Relaxed structures from a DFT study of F on Te's site in free-standing monolayer 2H-WTe2

They can include metastable forms and reference structures, such as a clean host or a free molecule. Learned potentials proposed many of the starting structures, and made any amorphous part.

A slab (FTe71W36, net moment 1 μB), relaxed in HSE06:
108
Lattice="21.1208 0 0 -10.5604 18.2912 0 0 0 20" pbc="T T F"
Te 17.516 2.008 8.108
Te -1.781 5.166 8.108
Te 3.518 2.042 8.235
Te 14.043 2.029 8.229
Te -0.058 2.066 8.178
Te -3.536 8.163 8.229
Te -8.81 17.272 8.234
Te 7.036 2.034 8.265
Te 10.547 2.032 8.288
Te 1.775 5.022 8.251
Te 5.277 5.08 8.296
Te 8.79 5.085 8.277
Te 12.301 5.086 8.254
Te 15.828 5.088 8.262
Te 0.008 8.126 8.281
Te 3.521 8.112 8.28
Te 7.035 8.13 8.29
Te 10.55 8.135 8.3
Te 14.066 8.144 8.254
Te -5.287 11.19 8.288
Te -1.757 11.186 8.259
Te 1.767 11.175 8.275
Te 5.284 11.176 8.314
Te 8.797 11.182 8.289
Te 12.312 11.185 8.277
Te -7.044 14.23 8.265
Te -3.519 14.228 8.266
Te 0.004 14.224 8.292
Te 3.526 14.222 8.275
Te 7.056 14.234 8.279
Te 10.559 14.23 8.296
Te -5.277 17.273 8.274
Te -1.761 17.274 8.266
Te 1.755 17.268 8.259
Te 5.286 17.27 8.28
Te 8.859 17.291 8.251
W 19.211 3.135 9.839
W 3.49 0.017 10.038
W 14.06 0.022 10.048
W 0.064 0.072 10.015
W 17.655 0.052 10.012
W 1.729 2.957 10.015
W 15.842 2.995 10.004
W -0.018 6.023 10.013
W -3.473 6.123 10.004
W 14.05 6.115 10.046
W -1.789 9.152 10.048
W 7.049 0.01 10.065
W 5.266 3.023 10.067
W 8.776 3.057 10.074
W 12.332 3.061 10.058
W 3.487 6.074 10.076
W 7.046 6.1 10.086
W 10.555 6.081 10.076
W 1.777 9.143 10.072
W 5.271 9.118 10.091
W 15.835 9.129 10.058
W 8.782 9.156 10.091
W 12.332 9.158 10.075
W -3.504 12.203 10.067
W 0 12.173 10.073
W 3.504 12.203 10.085
W 7.06 12.216 10.091
W 10.56 12.188 10.086
W 14.061 12.211 10.074
W -5.284 15.231 10.065
W 5.291 15.229 10.072
W -8.786 15.268 10.067
W -1.774 15.251 10.07
W 1.779 15.253 10.073
W 8.804 15.283 10.075
W 0.001 18.272 10.067
F 0.359 1.825 11.224
Te 10.564 2.033 11.846
Te 14.102 2.043 11.848
Te 17.671 2.067 11.793
Te -1.755 5.003 11.793
Te 1.7 4.979 11.825
Te 15.864 5.067 11.773
Te -3.519 8.106 11.847
Te -0.017 8.078 11.809
Te -5.279 11.174 11.846
Te -5.299 17.286 11.836
Te 5.316 17.315 11.809
Te 8.858 17.377 11.825
Te 3.482 2.019 11.854
Te 7.028 2.028 11.873
Te 5.263 5.065 11.86
Te 8.798 5.077 11.882
Te 12.329 5.08 11.866
Te 3.499 8.099 11.883
Te 7.034 8.124 11.892
Te 10.563 8.128 11.863
Te 14.085 8.122 11.866
Te -1.762 11.163 11.867
Te 1.754 11.166 11.88
Te 5.278 11.179 11.867
Te 8.802 11.186 11.892
Te 12.323 11.182 11.882
Te -7.043 14.24 11.872
Te -3.523 14.228 11.869
Te 0.001 14.226 11.852
Te 3.528 14.238 11.88
Te 10.566 14.249 11.859
Te 7.056 14.26 11.883
Te -8.808 17.314 11.854
Te -1.763 17.277 11.87
Te 1.772 17.284 11.867

A slab (FTe71W36, net moment 1 μB), relaxed in HSE06:
108
Lattice="21.1208 0 0 -10.5604 18.2912 0 0 0 20" pbc="T T F"
Te 17.515 2.01 8.109
Te -1.783 5.167 8.109
Te 3.518 2.043 8.236
Te 14.043 2.03 8.231
Te -0.056 2.066 8.173
Te -3.536 8.164 8.231
Te -8.81 17.272 8.236
Te 7.036 2.035 8.267
Te 10.547 2.033 8.282
Te 1.775 5.023 8.254
Te 5.277 5.081 8.292
Te 8.79 5.086 8.281
Te 12.3 5.087 8.257
Te 15.826 5.09 8.256
Te 0.008 8.126 8.275
Te 3.521 8.113 8.283
Te 7.035 8.131 8.293
Te 10.549 8.137 8.297
Te 14.065 8.145 8.258
Te -5.287 11.19 8.283
Te -1.756 11.186 8.262
Te 1.767 11.175 8.278
Te 5.284 11.176 8.31
Te 8.796 11.183 8.294
Te 12.311 11.186 8.281
Te -7.045 14.23 8.268
Te -3.519 14.228 8.268
Te 0.004 14.224 8.286
Te 3.527 14.222 8.278
Te 7.056 14.235 8.282
Te 10.559 14.23 8.291
Te -5.277 17.274 8.269
Te -1.76 17.274 8.268
Te 1.755 17.269 8.261
Te 5.287 17.27 8.274
Te 8.859 17.292 8.254
W 19.216 3.132 9.837
W 3.495 0.015 10.037
W 14.066 0.019 10.047
W 0.065 0.079 10.014
W 17.649 0.051 10.011
W 1.725 2.955 10.015
W 15.841 3.004 10.003
W -0.019 6.029 10.012
W -3.481 6.12 10.003
W 14.054 6.113 10.046
W -1.783 9.149 10.048
W 7.044 0.007 10.064
W 5.266 3.029 10.067
W 8.782 3.054 10.074
W 12.326 3.059 10.057
W 3.492 6.071 10.076
W 7.039 6.098 10.087
W 10.555 6.088 10.077
W 1.771 9.141 10.072
W 5.271 9.125 10.093
W 15.835 9.137 10.058
W 8.787 9.154 10.093
W 12.326 9.156 10.077
W -3.509 12.2 10.067
W 0.001 12.18 10.073
W 3.509 12.201 10.086
W 7.054 12.214 10.093
W 10.56 12.195 10.087
W 14.067 12.208 10.075
W -5.284 15.237 10.064
W -1.769 15.248 10.069
W 5.291 15.236 10.072
W -8.791 15.266 10.067
W 1.773 15.25 10.072
W 8.809 15.28 10.076
W 0.001 18.28 10.067
F 0.36 1.825 11.228
Te 14.101 2.044 11.843
Te 17.67 2.068 11.789
Te -1.756 5.003 11.789
Te 1.7 4.98 11.822
Te 15.863 5.068 11.778
Te -3.519 8.106 11.845
Te -0.017 8.077 11.814
Te -5.299 17.287 11.84
Te 5.317 17.316 11.814
Te 8.858 17.379 11.821
Te 3.483 2.019 11.851
Te 7.028 2.028 11.87
Te 10.564 2.034 11.852
Te 5.262 5.065 11.865
Te 8.798 5.077 11.88
Te 12.329 5.081 11.864
Te 3.499 8.1 11.881
Te 7.033 8.125 11.891
Te 10.563 8.129 11.87
Te 14.085 8.123 11.864
Te -5.279 11.175 11.852
Te -1.762 11.163 11.864
Te 1.754 11.166 11.878
Te 5.278 11.18 11.874
Te 8.801 11.187 11.891
Te 12.323 11.183 11.881
Te -7.042 14.24 11.869
Te -3.523 14.228 11.867
Te 0.001 14.226 11.857
Te 3.527 14.239 11.877
Te 7.056 14.261 11.881
Te 10.566 14.251 11.865
Te -8.807 17.315 11.852
Te -1.762 17.278 11.866
Te 1.773 17.285 11.863

A slab (FTe71W36, charge -1), relaxed in HSE06:
108
Lattice="21.1208 0 0 -10.5604 18.2912 0 0 0 20" pbc="T T F"
Te -0.024 2.046 7.964
Te 17.589 2.056 8.291
Te -1.786 5.079 8.29
Te 15.821 5.092 8.341
Te 0.009 8.121 8.34
Te -5.301 17.287 8.348
Te 5.292 17.272 8.341
Te 7.029 2.035 8.393
Te 10.556 2.036 8.384
Te 14.073 2.032 8.378
Te 1.786 4.995 8.425
Te 5.293 5.094 8.367
Te 8.795 5.082 8.429
Te 12.31 5.084 8.404
Te -3.523 8.136 8.378
Te 3.524 8.111 8.405
Te 7.038 8.132 8.435
Te 10.554 8.133 8.401
Te 14.072 8.137 8.404
Te -5.286 11.18 8.384
Te -1.759 11.179 8.391
Te 1.767 11.168 8.412
Te 5.286 11.175 8.403
Te 8.797 11.179 8.435
Te 12.317 11.182 8.429
Te -7.049 14.235 8.393
Te -3.531 14.232 8.408
Te 0.002 14.225 8.376
Te 3.532 14.226 8.412
Te 7.058 14.233 8.406
Te 10.555 14.209 8.367
Te -1.77 17.281 8.407
Te 1.76 17.273 8.392
Te 8.888 17.296 8.425
Te 3.447 2.094 8.452
Te -8.89 17.308 8.452
W -1.601 2.957 9.942
W 17.599 0.038 10.111
W -0.014 0.417 10.117
W 1.392 2.852 10.117
W 15.86 3.077 10.133
W -0.034 6.08 10.111
W 17.586 6.066 10.132
W 10.567 0.019 10.186
W 8.804 3.023 10.198
W 12.315 3.039 10.185
W 5.308 3.114 10.185
W 3.583 6.077 10.197
W 7.01 6.082 10.212
W 10.565 6.115 10.207
W 14.097 6.088 10.18
W -1.734 9.123 10.164
W 1.738 9.105 10.183
W 8.816 9.137 10.219
W 12.307 9.132 10.207
W -5.275 9.155 10.185
W 5.261 9.158 10.212
W -7.016 12.204 10.198
W -3.533 12.179 10.186
W -0.004 12.208 10.186
W 3.538 12.184 10.201
W 7.02 12.204 10.213
W 10.558 12.228 10.212
W -1.745 15.234 10.185
W 1.746 15.239 10.186
W 8.849 15.198 10.198
W 12.277 15.185 10.186
W -5.3 15.288 10.183
W 5.304 15.282 10.184
W -7.031 18.286 10.162
W -3.569 18.286 10.183
W 3.553 18.28 10.164
F 0.39 1.807 11.776
Te 14.129 2.034 11.947
Te 3.413 2.072 11.883
Te 17.75 2.071 11.858
Te -1.718 4.933 11.858
Te 1.693 4.955 11.885
Te -3.497 8.086 11.946
Te -8.888 17.348 11.883
Te 8.876 17.396 11.886
Te 7.016 2.025 11.986
Te 10.57 2.03 11.997
Te 5.274 5.074 12.036
Te 8.8 5.07 11.986
Te 12.336 5.073 11.98
Te 15.866 5.067 11.963
Te -0.013 8.059 11.963
Te 3.495 8.103 11.993
Te 7.03 8.127 11.998
Te 10.565 8.127 12.024
Te 14.095 8.12 11.98
Te -5.273 11.171 11.997
Te -1.758 11.156 11.966
Te 1.751 11.157 11.969
Te 5.275 11.181 12.017
Te 8.797 11.188 11.998
Te 12.33 11.184 11.986
Te -3.532 14.234 11.962
Te 0.001 14.226 11.995
Te 3.534 14.244 11.969
Te 10.563 14.235 12.036
Te -7.046 14.251 11.986
Te 7.051 14.262 11.993
Te -5.32 17.298 12.001
Te -1.772 17.282 11.962
Te 1.78 17.284 11.966
Te 5.335 17.321 11.964

A slab (FTe71W36, charge -1, net moment 2 μB), relaxed in HSE06:
108
Lattice="21.1208 0 0 -10.5604 18.2912 0 0 0 20" pbc="T T F"
Te 17.486 1.986 8.089
Te -1.777 5.204 8.088
Te 3.537 2.024 8.243
Te 14.032 2.021 8.244
Te -3.535 8.177 8.243
Te -8.783 17.263 8.241
Te 7.041 2.029 8.291
Te 10.55 2.026 8.317
Te -0.109 2.094 8.278
Te 1.767 5.005 8.3
Te 5.278 5.072 8.323
Te 8.792 5.082 8.298
Te 12.301 5.084 8.268
Te 15.839 5.082 8.317
Te 0.009 8.133 8.312
Te 3.522 8.106 8.299
Te 7.035 8.127 8.313
Te 10.553 8.134 8.332
Te 14.068 8.145 8.268
Te -5.28 11.19 8.317
Te -1.751 11.19 8.276
Te 1.772 11.174 8.296
Te 5.288 11.174 8.342
Te 8.801 11.184 8.314
Te 12.316 11.185 8.298
Te -7.036 14.227 8.292
Te -3.509 14.224 8.282
Te 0.009 14.221 8.32
Te 3.53 14.218 8.296
Te 7.062 14.237 8.299
Te 10.568 14.233 8.323
Te -5.265 17.266 8.307
Te -1.753 17.267 8.282
Te 1.754 17.261 8.276
Te 5.28 17.265 8.312
Te 8.869 17.308 8.302
W 19.054 3.227 9.86
W 0.13 0.039 10.045
W 17.629 0.081 10.035
W 1.787 2.921 10.045
W 15.842 2.942 10.021
W -0.054 6.029 10.034
W -3.426 6.15 10.021
W 3.501 0.01 10.065
W 7.07 0 10.087
W 14.044 0.018 10.069
W 5.266 3.008 10.09
W 8.779 3.057 10.095
W 12.335 3.068 10.078
W 3.498 6.079 10.098
W 7.05 6.095 10.108
W 10.56 6.068 10.097
W 14.027 6.128 10.064
W 1.789 9.147 10.094
W 5.27 9.111 10.113
W 15.832 9.123 10.078
W -1.795 9.168 10.068
W 8.779 9.158 10.113
W 12.345 9.161 10.097
W -3.489 12.208 10.089
W 0.005 12.166 10.094
W 3.503 12.203 10.107
W 7.065 12.22 10.113
W 10.568 12.187 10.108
W 14.063 12.208 10.096
W -5.265 15.217 10.087
W 5.293 15.217 10.094
W -8.772 15.275 10.091
W -1.774 15.251 10.091
W 1.786 15.253 10.094
W 8.806 15.27 10.098
W 0.003 18.257 10.088
F 0.38 1.813 11.217
Te 17.643 2.058 11.849
Te -1.761 5.031 11.849
Te 1.695 4.968 11.824
Te 15.874 5.062 11.75
Te -0.017 8.085 11.821
Te 5.309 17.311 11.822
Te 8.866 17.389 11.822
Te 3.512 2.001 11.903
Te 7.036 2.022 11.89
Te 10.568 2.028 11.859
Te 14.093 2.037 11.871
Te 5.265 5.057 11.877
Te 8.801 5.074 11.904
Te 12.331 5.079 11.893
Te -3.518 8.116 11.872
Te 3.502 8.095 11.908
Te 7.035 8.12 11.912
Te 10.567 8.126 11.874
Te 14.088 8.121 11.892
Te -5.272 11.173 11.86
Te -1.756 11.166 11.892
Te 1.758 11.165 11.903
Te 5.282 11.177 11.883
Te 8.806 11.188 11.912
Te 12.327 11.181 11.905
Te -7.033 14.235 11.89
Te -3.512 14.223 11.897
Te 0.006 14.223 11.867
Te 3.531 14.234 11.902
Te 7.061 14.26 11.909
Te 10.574 14.252 11.878
Te -8.776 17.297 11.905
Te -5.282 17.276 11.851
Te -1.754 17.27 11.897
Te 1.772 17.278 11.892

A slab (FTe71W36, charge -2, net moment 1 μB), relaxed in HSE06:
108
Lattice="21.1208 0 0 -10.5604 18.2912 0 0 0 20" pbc="T T F"
Te -0.067 2.071 7.964
Te 17.546 2.024 8.24
Te -1.78 5.134 8.238
Te 15.822 5.092 8.319
Te 0.021 8.128 8.339
Te 5.293 17.259 8.339
Te 7.031 2.033 8.378
Te 10.55 2.033 8.377
Te 14.062 2.022 8.364
Te 5.298 5.105 8.376
Te 8.793 5.082 8.427
Te 12.309 5.082 8.387
Te 3.524 8.118 8.398
Te 7.032 8.14 8.436
Te 10.551 8.135 8.395
Te 14.073 8.139 8.386
Te -3.52 8.151 8.365
Te -5.286 11.187 8.377
Te -1.757 11.187 8.382
Te 1.766 11.17 8.418
Te 5.281 11.177 8.407
Te 8.786 11.179 8.435
Te 12.316 11.183 8.428
Te -7.045 14.233 8.377
Te -3.536 14.238 8.407
Te -0.001 14.227 8.375
Te 3.53 14.226 8.417
Te 7.052 14.228 8.398
Te 10.548 14.198 8.376
Te -5.319 17.297 8.362
Te -1.778 17.283 8.407
Te 1.755 17.268 8.382
Te 3.458 2.112 8.472
Te 1.799 4.969 8.473
Te -8.9 17.288 8.471
Te 8.918 17.297 8.473
W -1.713 3.026 9.896
W 17.582 0.042 10.108
W 0.049 0.476 10.138
W 1.37 2.769 10.138
W 15.857 3.066 10.106
W -0.047 6.093 10.108
W 17.595 6.073 10.106
W 3.517 0.002 10.174
W 6.992 0.006 10.183
W 10.568 0.016 10.179
W 8.799 3.014 10.192
W 12.313 3.04 10.17
W 5.355 3.125 10.189
W 3.603 6.113 10.207
W 7.017 6.094 10.212
W 10.572 6.113 10.196
W 14.096 6.089 10.158
W -1.73 9.136 10.155
W 1.746 9.106 10.187
W 8.814 9.138 10.216
W 12.313 9.126 10.196
W -5.278 9.157 10.17
W 5.251 9.165 10.216
W -7.011 12.213 10.192
W -3.53 12.179 10.179
W -0.01 12.212 10.184
W 3.535 12.186 10.204
W 7.009 12.209 10.216
W 10.551 12.215 10.211
W 12.292 15.138 10.189
W -1.747 15.236 10.183
W 1.74 15.242 10.184
W 8.829 15.163 10.207
W -5.311 15.281 10.183
W 5.307 15.274 10.187
W 3.544 18.271 10.154
F 0.442 1.776 11.808
Te 17.729 2.077 11.842
Te -1.734 4.949 11.844
Te 14.129 2.034 11.925
Te 3.448 2.094 11.89
Te 1.7 4.945 11.862
Te 15.869 5.064 11.93
Te -3.498 8.087 11.925
Te -8.889 17.305 11.889
Te 8.89 17.394 11.861
Te 7.029 2.024 12
Te 10.573 2.03 11.986
Te 5.29 5.087 12.036
Te 8.808 5.069 11.975
Te 12.344 5.072 11.964
Te -0.014 8.065 11.96
Te 3.495 8.117 12.013
Te 7.031 8.135 11.997
Te 10.57 8.124 12.012
Te 14.099 8.114 11.965
Te -5.272 11.168 11.986
Te -1.761 11.158 11.964
Te 1.746 11.161 11.968
Te 5.27 11.184 12.021
Te 8.79 11.183 11.997
Te 12.334 11.177 11.974
Te -7.039 14.24 12.001
Te -3.535 14.234 11.956
Te -0.003 14.229 11.993
Te 3.528 14.248 11.969
Te 10.56 14.214 12.036
Te 7.039 14.254 12.012
Te -5.327 17.302 11.996
Te -1.774 17.284 11.957
Te 1.777 17.286 11.963
Te 5.33 17.32 11.96

A slab (FTe71W36, charge -2, net moment 1 μB), relaxed in HSE06:
108
Lattice="21.1208 0 0 -10.5604 18.2912 0 0 0 20" pbc="T T F"
Te 3.592 2.041 7.965
Te 17.506 1.993 8.015
Te -1.811 5.217 8.007
Te 7.026 2.028 8.24
Te 14.032 2.017 8.154
Te -0.066 2.154 8.23
Te 8.781 5.078 8.199
Te 12.289 5.08 8.199
Te 15.824 5.077 8.245
Te 3.51 8.089 8.207
Te 14.059 8.144 8.183
Te -3.544 8.19 8.172
Te 0.005 8.158 8.207
Te -1.75 11.194 8.189
Te 1.778 11.171 8.234
Te 8.795 11.18 8.236
Te 12.306 11.184 8.236
Te -7.042 14.213 8.193
Te -3.5 14.221 8.188
Te 3.538 14.221 8.213
Te 7.066 14.241 8.238
Te -8.765 17.268 8.21
Te -1.758 17.262 8.183
Te 1.76 17.259 8.203
Te 8.913 17.328 8.221
Te 10.543 2.016 8.252
Te 1.735 4.94 8.317
Te 5.258 5.054 8.259
Te 7.019 8.114 8.258
Te 10.541 8.127 8.263
Te -5.28 11.196 8.254
Te 5.286 11.169 8.275
Te 0.01 14.226 8.258
Te 10.557 14.239 8.25
Te -5.315 17.268 8.305
Te 5.306 17.277 8.259
W 19.047 3.247 9.788
W 15.829 2.926 9.945
W -0.143 6.097 9.944
W -3.448 6.158 9.944
W 14.042 0.035 9.994
W 0.113 0.099 9.982
W 17.687 0.088 9.966
W 3.464 0.244 9.993
W 1.994 2.695 9.971
W 5.164 2.953 10.012
W 8.781 3.086 10.019
W 12.346 3.054 10
W 3.508 6.095 10.028
W 7.063 6.062 10.035
W 10.531 6.054 10.021
W 14.014 6.136 9.987
W 1.79 9.125 10.016
W 5.235 9.102 10.042
W 12.343 9.146 10.022
W 15.814 9.119 10.001
W -1.783 9.184 9.989
W 8.773 9.162 10.041
W -3.464 12.218 10.011
W -0.006 12.159 10.017
W 3.511 12.219 10.035
W 7.07 12.212 10.044
W 10.545 12.191 10.037
W 14.058 12.223 10.021
W -5.265 15.127 10.012
W -8.759 15.203 10.02
W 5.289 15.212 10.025
W -1.788 15.268 10.014
W 1.807 15.252 10.019
W 8.808 15.294 10.032
W -0.01 18.23 10.011
W -3.455 18.283 10.011
F 0.415 1.821 11.182
Te 1.645 4.886 11.647
Te 15.861 5.059 11.668
Te -5.327 17.278 11.704
Te 5.329 17.325 11.733
Te 7.022 2.022 11.788
Te 10.562 2.018 11.769
Te 14.091 2.036 11.808
Te 17.65 2.077 11.771
Te 5.245 5.031 11.795
Te -1.778 5.054 11.774
Te 12.32 5.073 11.808
Te -3.524 8.129 11.787
Te -0.022 8.101 11.76
Te 7.018 8.106 11.824
Te 10.557 8.117 11.796
Te 14.081 8.119 11.826
Te -5.269 11.178 11.77
Te -1.755 11.166 11.823
Te 1.76 11.159 11.814
Te 5.278 11.171 11.808
Te 8.801 11.182 11.849
Te 12.321 11.178 11.82
Te -7.033 14.22 11.842
Te -3.502 14.219 11.837
Te 0.005 14.226 11.776
Te 3.534 14.237 11.842
Te 7.062 14.262 11.833
Te 10.567 14.254 11.812
Te -8.747 17.295 11.794
Te -1.758 17.265 11.842
Te 1.775 17.277 11.814
Te 8.901 17.404 11.775
Te 8.793 5.067 11.854
Te 3.484 8.081 11.854
Te 3.572 2.022 12.035

A slab (FTe71W36, charge +1), relaxed in rev-vdW-DF2:
108
Lattice="21.2486 0 0 -10.6243 18.4018 0 0 0 20" pbc="T T F"
Te 0 2.044 8.055
Te 3.539 2.071 8.235
Te 17.71 2.07 8.236
Te -1.792 5.096 8.235
Te 1.793 5.096 8.236
Te -8.877 17.368 8.236
Te 8.877 17.368 8.235
Te 7.082 2.053 8.289
Te 10.625 2.05 8.308
Te 14.167 2.052 8.289
Te 5.321 5.116 8.289
Te 8.857 5.115 8.306
Te 12.392 5.115 8.307
Te 15.928 5.116 8.289
Te -3.548 8.173 8.288
Te 0 8.172 8.274
Te 3.548 8.173 8.288
Te 7.088 8.178 8.307
Te 10.624 8.178 8.314
Te 14.161 8.178 8.305
Te -5.317 11.242 8.306
Te -1.773 11.242 8.292
Te 1.774 11.242 8.293
Te 5.318 11.242 8.307
Te 8.856 11.241 8.306
Te 12.393 11.241 8.306
Te -7.09 14.309 8.287
Te -3.545 14.312 8.293
Te 0.001 14.312 8.298
Te 3.546 14.311 8.293
Te 7.091 14.309 8.289
Te 10.624 14.302 8.289
Te -5.317 17.382 8.274
Te -1.772 17.384 8.293
Te 1.773 17.383 8.294
Te 5.318 17.382 8.275
W 3.495 0.027 10.048
W 17.755 0.027 10.049
W 0 0.104 9.982
W -1.679 3.014 9.983
W 1.68 3.013 9.982
W 0 6.079 10.048
W 7.069 0.009 10.1
W 10.624 0 10.113
W 14.181 0.01 10.101
W 5.286 3.066 10.095
W 8.842 3.07 10.119
W 12.408 3.07 10.119
W 15.962 3.065 10.095
W -3.527 6.112 10.094
W 3.528 6.112 10.095
W 7.081 6.132 10.121
W 10.624 6.132 10.129
W 14.168 6.133 10.12
W -1.772 9.183 10.099
W 1.772 9.183 10.099
W 5.309 9.189 10.119
W 8.853 9.202 10.129
W 12.397 9.201 10.128
W 15.939 9.188 10.118
W -3.541 12.267 10.112
W 0 12.259 10.108
W 3.542 12.268 10.113
W 7.092 12.276 10.119
W 10.624 12.269 10.12
W 14.157 12.277 10.118
W -5.328 15.342 10.099
W -1.777 15.339 10.109
W 1.778 15.338 10.109
W 5.328 15.342 10.1
W -8.864 15.357 10.094
W 8.866 15.358 10.095
F 0.001 2.045 11.139
Te 7.053 2.045 11.922
Te 10.625 2.044 11.929
Te 14.196 2.045 11.923
Te 3.439 2.056 11.861
Te 17.81 2.057 11.861
Te -1.73 5.017 11.861
Te 1.73 5.017 11.86
Te 5.294 5.101 11.921
Te 8.848 5.108 11.942
Te 12.402 5.108 11.941
Te 15.955 5.101 11.92
Te 0 8.121 11.891
Te -3.527 8.152 11.921
Te 3.527 8.152 11.922
Te 7.077 8.175 11.941
Te 10.625 8.178 11.945
Te 14.172 8.175 11.941
Te -5.312 11.245 11.927
Te -1.769 11.23 11.921
Te 1.769 11.23 11.921
Te 5.312 11.245 11.928
Te 8.854 11.252 11.942
Te 12.395 11.252 11.941
Te -7.098 14.338 11.922
Te -3.554 14.321 11.921
Te 0 14.312 11.92
Te 3.554 14.321 11.922
Te 7.099 14.338 11.922
Te 10.625 14.333 11.92
Te -5.362 17.407 11.891
Te -1.785 17.385 11.922
Te 1.785 17.385 11.922
Te 5.362 17.408 11.892
Te -8.915 17.461 11.86
Te 8.916 17.462 11.861

A slab (FTe71W36, net moment 1 μB), relaxed in rev-vdW-DF2:
108
Lattice="21.2486 0 0 -10.6243 18.4018 0 0 0 20" pbc="T T F"
Te 17.64 2.039 8.098
Te -0.047 2.071 8.12
Te -1.799 5.173 8.097
Te 7.083 2.046 8.239
Te 14.139 2.046 8.213
Te 3.541 2.055 8.206
Te 1.784 5.054 8.222
Te 12.381 5.117 8.241
Te 15.923 5.119 8.237
Te -3.556 8.202 8.214
Te 0.005 8.173 8.243
Te 14.155 8.189 8.241
Te -1.767 11.249 8.235
Te 1.779 11.24 8.248
Te -7.084 14.311 8.24
Te -3.539 14.311 8.241
Te 3.55 14.308 8.248
Te -8.862 17.374 8.207
Te -5.306 17.376 8.239
Te -1.768 17.378 8.241
Te 1.77 17.375 8.234
Te 5.32 17.378 8.244
Te 8.909 17.396 8.222
Te 10.617 2.046 8.262
Te 5.312 5.109 8.262
Te 8.848 5.115 8.258
Te 3.544 8.159 8.251
Te 7.081 8.178 8.267
Te 10.618 8.183 8.277
Te 5.319 11.242 8.281
Te 8.854 11.247 8.267
Te 12.39 11.249 8.259
Te -5.317 11.251 8.263
Te 0.006 14.309 8.259
Te 7.101 14.321 8.253
Te 10.626 14.314 8.265
W 19.384 3.123 9.842
W 3.518 0.014 10.023
W 14.156 0.018 10.042
W 0.06 0.091 9.996
W 17.755 0.056 9.999
W 1.721 2.968 9.995
W 15.946 3.027 10.008
W -3.502 6.145 10.008
W -0.025 6.066 9.998
W -1.79 9.2 10.042
W 7.088 0.006 10.055
W 5.302 3.045 10.056
W 8.836 3.07 10.07
W 12.408 3.075 10.059
W 3.515 6.105 10.064
W 7.084 6.132 10.08
W 10.622 6.122 10.077
W 14.144 6.146 10.052
W 1.782 9.191 10.059
W 5.303 9.177 10.082
W 8.842 9.208 10.087
W 12.405 9.209 10.078
W 15.936 9.186 10.059
W 0.002 12.25 10.062
W -3.527 12.272 10.061
W 3.532 12.273 10.074
W 7.099 12.287 10.082
W 10.626 12.267 10.081
W 14.154 12.282 10.071
W -5.315 15.328 10.056
W -1.778 15.339 10.061
W 1.787 15.342 10.062
W 5.326 15.33 10.06
W -8.84 15.355 10.058
W 8.865 15.373 10.066
W 0.004 18.387 10.061
F 0.35 1.844 11.247
Te 17.799 2.078 11.803
Te -1.752 5.018 11.803
Te 1.707 5.004 11.825
Te 15.962 5.097 11.807
Te -0.013 8.121 11.824
Te -5.333 17.392 11.849
Te 5.355 17.42 11.824
Te 8.915 17.489 11.828
Te 3.496 2.034 11.852
Te 7.07 2.037 11.882
Te 10.63 2.042 11.866
Te 14.194 2.052 11.863
Te 5.294 5.092 11.874
Te 8.85 5.105 11.896
Te 12.404 5.108 11.886
Te -3.532 8.15 11.862
Te 3.52 8.144 11.888
Te 7.075 8.172 11.902
Te 10.627 8.177 11.886
Te 14.174 8.172 11.886
Te -5.307 11.242 11.867
Te -1.768 11.228 11.876
Te 1.767 11.23 11.884
Te 5.311 11.246 11.88
Te 8.855 11.255 11.903
Te 12.399 11.251 11.897
Te -7.083 14.328 11.884
Te -3.543 14.314 11.878
Te 0.004 14.31 11.865
Te 3.552 14.323 11.885
Te 7.101 14.348 11.889
Te 10.632 14.338 11.875
Te -8.867 17.425 11.853
Te -1.773 17.38 11.877
Te 1.787 17.386 11.876
